Relaxed structures from a DFT study of Si on Ga's site at the threading screw (c-type) dislocation in GaN (P63mc)

They can include metastable forms and reference structures, such as a clean host or a free molecule. Learned potentials proposed many of the starting structures, and made any amorphous part.

The defect in the dipole's cell (Ga335N336Si, charge +1), relaxed in r2SCAN:
672
Lattice="17.5781 -19.2567 2.5678 20.6375 19.2567 -2.5087 0 0 10.3674" pbc="T T T"
N 15.381 13.296 -1.386
N 16.967 10.533 -1.337
N 23.312 10.563 -1.303
N 24.893 13.33 -1.293
N 20.138 10.552 -1.242
N 18.545 13.311 -1.186
N 21.719 13.324 -1.161
N 23.288 16.094 -0.992
Ga 13.75 8.694 -0.917
Ga 26.52 8.731 -0.887
N 20.112 16.082 -0.946
Ga 15.346 11.444 -0.797
Ga 15.345 5.946 -0.659
Ga 24.92 5.989 -0.675
Ga 16.941 8.698 -0.683
Ga 23.328 8.728 -0.666
Ga 24.924 11.478 -0.733
Ga 20.135 8.715 -0.597
Ga 18.536 11.454 -0.616
Ga 21.731 11.469 -0.597
Ga 16.935 14.193 -0.564
Ga 18.541 5.961 -0.509
Ga 21.732 5.978 -0.511
Ga 20.128 14.208 -0.458
Ga 23.321 14.221 -0.51
N 4.242 3.239 -0.253
Ga 16.954 3.211 -0.328
Ga 20.144 3.223 -0.277
Ga 23.325 3.243 -0.341
Ga 18.519 16.943 -0.233
Ga 21.705 16.963 -0.226
Ga 12.197 0.461 0.018
Ga 15.386 0.466 -0.01
Ga 18.571 0.469 0.004
Ga 21.745 0.482 0.015
Ga 24.895 0.513 -0.007
N 32.821 3.24 0.004
N 7.492 3.229 0.056
N 9.261 0.387 0.232
Ga 2.628 2.287 0.23
Ga 5.825 2.286 0.35
Ga 23.386 -2.264 0.385
Ga 34.44 2.266 0.396
N 28.256 -3.171 0.486
Ga 13.826 -2.283 0.479
N 9.052 5.95 0.499
N 31.23 5.969 0.484
Ga 26.568 -2.237 0.62
Ga 31.277 2.421 0.75
N 29.57 3.226 0.655
N 10.621 8.704 0.694
N 29.655 8.733 0.737
Ga 24.982 -5.017 0.784
N 8.945 -3.144 0.773
N 10.738 3.213 0.804
N 7.428 -5.924 0.917
Ga 12.244 -5.021 0.906
Ga 10.633 -2.242 0.935
Ga 9.049 2.384 0.869
Ga 7.393 5.031 0.869
Ga 32.885 5.057 0.865
N 28.058 5.973 0.933
N 12.222 5.944 0.97
N 13.793 8.697 1.039
Ga 10.65 -7.767 1.14
Ga 26.569 -7.785 1.08
N 31.376 -3.184 1.148
Ga 8.986 7.778 1.147
N 26.483 8.735 1.069
Ga 28.151 -5.006 1.188
N 15.391 11.44 1.156
N 24.897 11.498 1.222
N 5.81 -3.163 1.312
N 26.498 3.176 1.346
Ga 29.7 5.051 1.324
N 15.372 5.919 1.298
N 24.903 5.956 1.281
N 16.964 8.687 1.272
N 23.313 8.722 1.288
N 18.551 11.466 1.338
Ga 29.739 -7.795 1.445
Ga 9.062 -4.982 1.36
N 13.801 3.136 1.436
Ga 10.582 5.022 1.388
N 18.553 5.932 1.446
N 21.73 5.948 1.444
N 20.138 8.708 1.357
N 21.724 11.481 1.357
N 16.972 14.228 1.39
N 23.305 14.253 1.444
Ga 7.477 -7.767 1.497
N 34.527 -3.185 1.524
Ga 29.726 -2.22 1.536
Ga 12.163 7.784 1.535
Ga 28.111 7.813 1.548
N 20.134 14.236 1.495
N 16.974 3.164 1.63
N 23.335 3.183 1.616
Ga 13.756 10.532 1.647
Ga 31.324 -5.054 1.687
N 7.158 -0.37 1.659
N 32.877 -0.412 1.694
N 28.261 0.365 1.713
N 20.156 3.178 1.679
Ga 26.521 10.57 1.715
N 18.54 16.988 1.72
N 21.708 17.001 1.728
Ga 5.875 -5.029 1.782
N 1.012 -0.41 1.849
N 4.157 -0.39 1.802
Ga 26.524 5.059 1.821
Ga 15.347 7.779 1.839
Ga 24.928 7.813 1.849
Ga 15.367 13.249 1.844
Ga 7.396 -2.252 1.885
N 36.057 -0.421 1.912
N 15.415 0.393 1.946
Ga 28.116 2.294 1.861
Ga 13.751 5.025 1.866
Ga 16.95 10.523 1.894
Ga 23.333 10.561 1.926
Ga 24.928 13.32 1.935
N 29.549 -0.283 2.036
N 12.25 0.288 1.973
N 18.592 0.417 1.96
N 21.78 0.424 1.973
N 24.987 0.413 1.958
Ga 18.544 7.788 1.997
Ga 21.737 7.805 2.002
Ga 20.139 10.546 1.989
Ga 18.541 13.285 2.045
Ga 32.9 -2.33 2.121
Ga 12.23 2.217 2.052
Ga 16.95 5.039 2.096
Ga 23.335 5.06 2.086
Ga 21.733 13.3 2.069
N 18.598 -16.029 2.249
Ga 4.248 -2.279 2.185
N 2.614 2.35 2.185
Ga 20.144 5.05 2.163
Ga 23.322 16.057 2.234
N 15.375 -16.055 2.306
N 17.019 -2.338 2.277
N 20.213 -2.327 2.261
N 23.418 -2.323 2.344
Ga 8.803 0.343 2.306
Ga 15.381 2.286 2.316
Ga 24.936 2.314 2.286
N 34.432 2.327 2.345
N 5.801 2.38 2.299
Ga 20.129 16.036 2.281
N 13.837 -2.362 2.431
Ga 18.564 2.298 2.396
Ga 21.751 2.308 2.397
N 16.994 -13.3 2.502
N 20.208 -13.288 2.508
N 18.616 -5.072 2.483
N 21.815 -5.063 2.533
N 18.606 -10.553 2.604
N 17.012 -7.813 2.628
N 20.214 -7.809 2.615
N 15.42 -5.081 2.582
N 26.653 -2.338 2.599
Ga 2.598 0.461 2.586
Ga 5.714 0.474 2.58
Ga 31.348 0.53 2.621
N 13.796 -13.286 2.655
N 23.423 -13.29 2.688
N 15.405 -10.552 2.683
N 21.815 -10.547 2.682
N 25.014 -5.049 2.74
Ga 17.007 -0.454 2.698
Ga 20.185 -0.446 2.702
Ga 23.374 -0.433 2.732
Ga 34.485 0.427 2.667
Ga 37.654 0.449 2.667
N 31.248 2.426 2.673
Ga 17.01 -16.979 2.804
N 13.813 -7.816 2.794
N 23.416 -7.801 2.754
Ga 13.846 -0.46 2.75
Ga 26.578 -0.429 2.759
N 8.963 2.269 2.825
N 7.422 5.06 2.823
N 32.852 5.075 2.818
N 25.017 -10.551 2.914
N 12.201 -10.537 2.911
N 12.232 -5.091 2.858
N 10.678 -2.422 2.895
N 26.604 -7.798 3.036
Ga 18.618 -3.202 2.976
Ga 21.805 -3.191 3.014
Ga 4.202 3.212 2.973
Ga 15.415 -14.233 3.128
Ga 18.606 -14.224 3.059
Ga 21.793 -14.221 3.144
N 10.609 -7.77 3.098
N 28.204 -5.063 3.147
Ga 15.445 -3.21 3.064
Ga 10.716 -0.535 3.104
N 9.033 7.768 3.106
Ga 17.016 -11.474 3.236
Ga 20.202 -11.467 3.238
Ga 17.029 -5.96 3.202
Ga 20.21 -5.953 3.181
Ga 25.003 -3.168 3.19
Ga 15.433 -8.717 3.34
Ga 18.615 -8.714 3.254
Ga 21.798 -8.708 3.321
Ga 23.392 -5.943 3.31
N 9.009 -4.99 3.321
Ga 7.378 3.18 3.268
Ga 32.89 3.204 3.257
N 10.628 4.971 3.35
N 29.634 5.038 3.281
Ga 13.833 -11.459 3.389
Ga 23.385 -11.468 3.4
N 29.788 -7.797 3.403
Ga 13.854 -5.972 3.382
Ga 12.302 -3.239 3.361
Ga 24.976 -8.713 3.536
N 7.432 -7.753 3.454
N 29.928 -2.485 3.474
N 12.205 7.753 3.493
N 28.068 7.799 3.504
Ga 12.24 -8.699 3.57
Ga 26.558 -5.954 3.606
N 31.418 -5.087 3.636
N 13.792 10.529 3.603
Ga 10.65 -11.455 3.685
Ga 10.655 -5.93 3.724
N 5.842 -4.979 3.74
Ga 28.189 -3.237 3.711
Ga 8.98 5.925 3.724
Ga 31.29 5.953 3.709
N 26.486 10.567 3.671
N 7.426 -2.171 3.844
N 27.959 2.254 3.811
N 13.797 4.985 3.824
N 26.463 5.043 3.776
N 15.378 7.764 3.795
N 24.896 7.804 3.803
N 16.965 10.536 3.847
N 15.378 13.302 3.797
Ga 9.063 -8.689 3.901
Ga 28.151 -8.716 3.869
Ga 29.611 3.229 3.906
Ga 10.574 8.699 3.921
N 20.136 10.555 3.943
N 23.311 10.564 3.881
N 24.893 13.331 3.891
Ga 29.748 -5.972 4.036
Ga 9.079 -3.163 3.977
N 12.242 2.176 3.997
Ga 10.567 3.137 3.998
N 23.306 5.04 4.039
N 18.553 7.78 3.95
N 21.724 7.796 3.955
Ga 29.702 8.726 3.965
N 18.539 13.319 4.001
N 21.718 13.325 4.024
Ga 7.477 -5.927 4.144
N 32.985 -2.259 4.061
N 4.25 -2.232 4.141
Ga 29.732 -0.703 4.115
N 16.968 5.011 4.051
N 20.141 5.027 4.116
N 24.874 2.282 4.237
Ga 12.155 5.93 4.197
Ga 28.1 5.982 4.166
N 20.109 16.084 4.237
N 23.287 16.094 4.191
N 15.384 2.246 4.269
Ga 13.75 8.696 4.266
Ga 26.518 8.733 4.298
Ga 31.391 -3.305 4.389
N 18.561 2.264 4.35
N 21.729 2.275 4.35
Ga 15.345 11.449 4.386
Ga 5.895 -3.174 4.537
N 2.638 0.5 4.539
N 5.844 0.535 4.513
Ga 15.344 5.947 4.524
Ga 24.918 5.99 4.51
Ga 16.941 8.7 4.501
Ga 23.327 8.729 4.518
Ga 24.923 11.479 4.451
N 31.324 0.39 4.58
N 34.489 0.47 4.617
N 37.664 0.486 4.62
Ga 26.498 3.257 4.574
Ga 20.133 8.718 4.587
Ga 18.533 11.459 4.567
Ga 21.73 11.47 4.587
Ga 16.927 14.208 4.614
Ga 34.512 -3.23 4.745
N 13.777 -0.509 4.707
N 16.98 -0.491 4.653
N 20.162 -0.483 4.656
N 23.32 -0.478 4.685
N 26.409 -0.477 4.719
Ga 13.744 3.198 4.658
Ga 18.54 5.962 4.675
Ga 21.731 5.979 4.673
Ga 20.126 14.21 4.726
Ga 23.32 14.222 4.674
N 16.997 -16.923 4.759
Ga 23.322 3.244 4.843
N 18.604 -3.227 4.932
Ga 7.505 -0.402 4.898
Ga 28.016 0.505 4.931
N 4.245 3.239 4.93
Ga 16.953 3.211 4.856
Ga 20.143 3.224 4.907
Ga 18.516 16.951 4.941
N 18.601 -14.178 5.013
N 15.395 -3.232 5.021
N 21.811 -3.222 4.971
Ga 32.892 -0.518 5.048
Ga 4.256 -0.449 5.036
Ga 21.703 16.963 4.958
N 15.4 -14.192 5.083
N 21.799 -14.167 5.098
N 20.216 -5.965 5.135
Ga 1.055 -0.464 5.08
Ga 36.082 -0.482 5.142
N 10.463 -0.405 5.084
N 17.004 -11.448 5.19
N 20.208 -11.44 5.191
N 18.611 -8.706 5.208
N 17.008 -5.968 5.156
N 25.024 -3.216 5.151
Ga 12.197 0.461 5.202
Ga 15.386 0.466 5.174
Ga 18.569 0.469 5.188
Ga 21.739 0.482 5.199
Ga 24.881 0.515 5.18
N 7.493 3.23 5.239
N 32.818 3.206 5.21
N 13.805 -11.444 5.344
N 15.406 -8.706 5.295
N 21.818 -8.704 5.275
N 13.797 -5.963 5.338
N 23.425 -5.962 5.267
N 12.167 -3.205 5.325
N 23.412 -11.449 5.354
N 9.262 0.387 5.416
Ga 2.632 2.287 5.413
Ga 15.417 -16.067 5.535
Ga 18.601 -16.052 5.478
N 12.199 -8.701 5.526
N 25.019 -8.716 5.493
Ga 17.009 -2.284 5.505
Ga 20.197 -2.279 5.489
Ga 5.827 2.287 5.534
N 10.608 -11.462 5.641
N 26.625 -5.956 5.566
Ga 23.385 -2.265 5.568
Ga 34.463 2.247 5.574
Ga 17.012 -13.305 5.731
Ga 20.195 -13.296 5.737
N 10.59 -5.933 5.684
Ga 18.613 -5.035 5.713
N 28.255 -3.17 5.671
Ga 13.826 -2.283 5.663
N 9.053 5.951 5.683
N 31.232 5.964 5.665
Ga 18.608 -10.545 5.834
N 28.202 -8.725 5.827
Ga 20.206 -7.788 5.845
Ga 15.428 -5.037 5.812
Ga 21.8 -5.03 5.762
Ga 26.564 -2.24 5.805
Ga 31.259 2.252 5.844
N 29.592 3.208 5.845
Ga 13.838 -13.296 5.888
Ga 23.378 -13.302 5.915
Ga 15.427 -10.544 5.914
Ga 21.795 -10.543 5.911
N 9.02 -8.697 5.858
Ga 17.021 -7.79 5.859
N 10.623 8.708 5.878
N 29.657 8.731 5.921
Ga 13.834 -7.788 6.024
Ga 23.392 -7.786 5.983
N 29.797 -5.949 5.994
Ga 24.981 -5.019 5.968
N 8.945 -3.144 5.957
N 10.739 3.214 5.988
Ga 32.875 5.027 6.042
Ga 24.98 -10.554 6.142
Ga 12.24 -10.54 6.139
N 7.428 -5.923 6.101
Ga 12.244 -5.021 6.09
Ga 10.633 -2.242 6.119
Ga 9.05 2.385 6.053
Ga 7.395 5.032 6.053
N 28.068 5.964 6.12
N 12.222 5.945 6.154
N 13.794 8.7 6.222
Ga 10.65 -7.766 6.324
Ga 26.569 -7.785 6.264
N 31.388 -3.157 6.33
Ga 8.988 7.779 6.331
N 26.486 8.732 6.253
N 15.392 11.448 6.34
Ga 28.15 -5.005 6.372
N 24.898 11.498 6.406
Ga 9.062 -4.982 6.544
N 5.81 -3.162 6.496
N 26.5 3.173 6.53
Ga 29.714 5.028 6.506
N 15.373 5.92 6.481
N 24.905 5.955 6.464
N 16.964 8.69 6.455
N 20.137 8.71 6.541
N 23.313 8.722 6.471
N 18.548 11.474 6.521
N 21.723 11.482 6.541
Ga 29.741 -7.791 6.63
N 13.801 3.136 6.62
Ga 10.583 5.023 6.572
N 18.553 5.934 6.63
N 21.731 5.949 6.628
N 16.964 14.254 6.572
N 23.304 14.254 6.628
Ga 7.476 -7.767 6.681
N 34.497 -3.16 6.719
Ga 29.728 -2.215 6.712
Ga 12.164 7.786 6.719
Ga 28.114 7.807 6.731
N 20.133 14.239 6.679
N 7.159 -0.37 6.843
N 16.974 3.165 6.813
N 23.335 3.183 6.8
Ga 13.758 10.535 6.831
Ga 31.329 -5.033 6.866
N 28.261 0.358 6.91
N 20.156 3.179 6.863
Ga 26.522 10.569 6.899
N 18.547 16.995 6.894
N 21.706 17.003 6.912
Ga 5.875 -5.029 6.966
N 1.013 -0.41 7.037
N 4.158 -0.39 6.987
N 32.876 -0.388 7.009
Ga 28.126 2.293 7.034
Ga 26.528 5.057 7.004
Ga 15.347 7.78 7.023
Ga 24.929 7.812 7.033
Ga 15.371 13.256 7.031
Ga 7.395 -2.251 7.069
N 36.053 -0.414 7.107
N 15.415 0.393 7.13
N 18.592 0.417 7.144
N 24.984 0.414 7.144
Ga 13.752 5.026 7.05
Ga 16.95 10.526 7.078
Ga 23.332 10.561 7.11
Ga 24.928 13.32 7.118
N 29.551 -0.29 7.229
N 12.25 0.288 7.157
N 21.78 0.424 7.157
Ga 12.231 2.218 7.236
Ga 18.544 7.79 7.181
Ga 21.736 7.806 7.185
Ga 20.137 10.549 7.172
Ga 18.537 13.294 7.228
Ga 32.893 -2.279 7.346
Ga 16.95 5.04 7.28
Ga 20.145 5.05 7.347
Ga 23.336 5.06 7.269
Ga 21.733 13.301 7.253
N 18.605 -16.026 7.433
Ga 4.247 -2.279 7.368
N 20.212 -2.327 7.445
N 2.615 2.35 7.369
Ga 23.321 16.058 7.419
N 15.389 -16.039 7.493
N 17.019 -2.338 7.46
N 23.418 -2.322 7.528
Ga 8.803 0.343 7.49
Ga 15.382 2.286 7.499
Ga 24.938 2.314 7.471
N 34.441 2.314 7.547
N 5.802 2.38 7.483
Ga 20.131 16.038 7.466
N 13.837 -2.362 7.615
Ga 18.564 2.299 7.58
Ga 21.751 2.308 7.581
N 16.997 -13.295 7.686
N 20.209 -13.286 7.692
N 18.616 -5.072 7.667
N 21.816 -5.063 7.717
N 13.791 -13.293 7.843
N 18.607 -10.551 7.788
N 17.012 -7.814 7.812
N 20.214 -7.808 7.799
N 15.42 -5.081 7.766
N 26.653 -2.339 7.784
Ga 2.598 0.461 7.77
Ga 5.714 0.475 7.764
Ga 31.367 0.505 7.833
Ga 37.65 0.451 7.845
N 23.424 -13.29 7.872
N 15.403 -10.554 7.868
N 21.816 -10.547 7.865
N 23.416 -7.8 7.938
N 25.015 -5.05 7.924
Ga 13.846 -0.46 7.934
Ga 17.007 -0.454 7.882
Ga 20.185 -0.446 7.886
Ga 23.373 -0.433 7.916
Ga 26.578 -0.429 7.94
Ga 34.461 0.415 7.854
N 31.232 2.384 7.851
Ga 17.017 -16.978 7.984
N 13.813 -7.816 7.978
N 12.232 -5.091 8.042
N 8.963 2.27 8.009
N 7.422 5.061 8.007
N 32.848 5.069 7.996
N 25.018 -10.55 8.098
N 12.2 -10.539 8.095
N 10.678 -2.422 8.079
Ga 18.608 -14.222 8.242
N 26.606 -7.797 8.22
Ga 15.445 -3.21 8.248
Ga 18.618 -3.202 8.16
Ga 21.805 -3.191 8.198
Ga 4.202 3.213 8.156
Ga 15.418 -14.23 8.312
Ga 21.794 -14.22 8.328
N 10.609 -7.771 8.281
N 28.207 -5.062 8.331
Ga 10.716 -0.535 8.287
N 9.033 7.767 8.289
Ga 17.017 -11.472 8.42
Ga 20.203 -11.466 8.421
Ga 18.615 -8.713 8.438
Ga 17.029 -5.961 8.385
Ga 20.21 -5.952 8.364
Ga 25.003 -3.168 8.374
Ga 32.869 3.192 8.405
Ga 15.432 -8.718 8.524
Ga 21.799 -8.707 8.505
Ga 23.393 -5.943 8.494
N 9.009 -4.99 8.505
Ga 12.302 -3.239 8.545
Ga 7.378 3.18 8.452
N 10.628 4.971 8.534
N 29.639 5.028 8.466
Ga 13.829 -11.466 8.573
Ga 23.386 -11.468 8.583
N 7.432 -7.754 8.638
N 29.793 -7.788 8.587
Ga 13.854 -5.972 8.565
Ga 24.977 -8.712 8.72
N 29.935 -2.493 8.657
N 12.205 7.752 8.677
N 28.07 7.796 8.687
Ga 12.24 -8.701 8.753
Ga 26.559 -5.954 8.791
N 31.435 -5.057 8.82
N 13.792 10.527 8.787
Ga 10.652 -11.462 8.868
Ga 10.655 -5.931 8.908
N 5.842 -4.979 8.924
Ga 28.19 -3.239 8.893
Ga 8.98 5.925 8.907
Ga 31.291 5.949 8.89
N 26.487 10.565 8.855
N 7.426 -2.171 9.028
N 27.966 2.254 8.989
N 13.797 4.985 9.008
N 26.465 5.041 8.958
N 15.378 7.763 8.978
N 24.897 7.803 8.987
Ga 9.063 -8.691 9.085
Ga 28.154 -8.711 9.052
Ga 29.633 3.207 9.07
N 18.554 7.778 9.134
N 21.726 7.795 9.138
Ga 10.573 8.697 9.105
Ga 29.702 8.724 9.148
Ga 29.757 -5.96 9.217
Ga 9.078 -3.163 9.161
N 12.243 2.176 9.18
Ga 10.567 3.137 9.181
N 16.968 5.011 9.234
N 23.308 5.038 9.222
Ga 7.477 -5.927 9.328
N 4.249 -2.231 9.324
Ga 29.755 -0.723 9.31
N 20.142 5.026 9.3
Ga 28.104 5.976 9.344
N 32.998 -2.121 9.384
N 24.88 2.282 9.421
Ga 12.155 5.929 9.38
N 15.385 2.246 9.453
N 18.562 2.264 9.534
N 21.732 2.274 9.534
Ga 31.392 -3.286 9.594
Ga 5.894 -3.174 9.721
N 2.627 0.5 9.723
N 5.84 0.535 9.697
N 16.981 -0.491 9.837
N 20.166 -0.483 9.841
N 31.444 0.261 9.777
N 34.366 0.397 9.845
N 37.634 0.487 9.802
Ga 13.744 3.198 9.842
Ga 26.505 3.256 9.756
N 17.001 -16.921 9.941
Ga 34.532 -3.216 9.946
N 13.777 -0.509 9.89
N 23.329 -0.477 9.87
N 26.433 -0.471 9.899
N 18.604 -3.227 10.115
Ga 7.503 -0.402 10.082
Ga 28.041 0.521 10.103
N 18.602 -14.178 10.197
N 15.395 -3.232 10.205
N 21.812 -3.222 10.155
Ga 4.25 -0.448 10.22
N 15.4 -14.192 10.268
N 21.8 -14.167 10.282
N 17.008 -5.968 10.34
N 20.216 -5.964 10.319
N 25.027 -3.213 10.335
Ga 1.042 -0.462 10.262
Si 32.893 -0.491 10.252
Ga 36.068 -0.496 10.33
N 10.463 -0.405 10.268
N 17.004 -11.448 10.374
N 20.208 -11.439 10.375
N 18.611 -8.706 10.392
N 13.804 -11.447 10.528
N 23.412 -11.448 10.538
N 15.405 -8.707 10.478
N 21.818 -8.704 10.459
N 13.797 -5.963 10.522
N 23.425 -5.961 10.451
N 12.167 -3.205 10.509
Ga 15.417 -16.069 10.714
Ga 18.602 -16.051 10.66
N 12.199 -8.702 10.71
N 25.019 -8.716 10.677
N 26.625 -5.956 10.75
Ga 17.01 -2.284 10.689
Ga 20.198 -2.279 10.672
N 10.609 -11.465 10.825
Ga 17.012 -13.306 10.914
Ga 20.195 -13.296 10.921
N 10.59 -5.934 10.868
Ga 18.613 -5.035 10.897
Ga 21.801 -5.029 10.946
Ga 18.608 -10.545 11.018
N 9.02 -8.698 11.041
N 28.201 -8.727 11.009
Ga 17.02 -7.791 11.042
Ga 20.206 -7.788 11.028
Ga 15.428 -5.037 10.996
Ga 13.834 -13.301 11.065
Ga 23.378 -13.302 11.098
Ga 15.426 -10.546 11.097
Ga 21.795 -10.543 11.094
Ga 13.834 -7.789 11.208
Ga 23.392 -7.786 11.166
N 29.795 -5.955 11.173
Ga 24.98 -10.554 11.325
Ga 12.24 -10.541 11.322
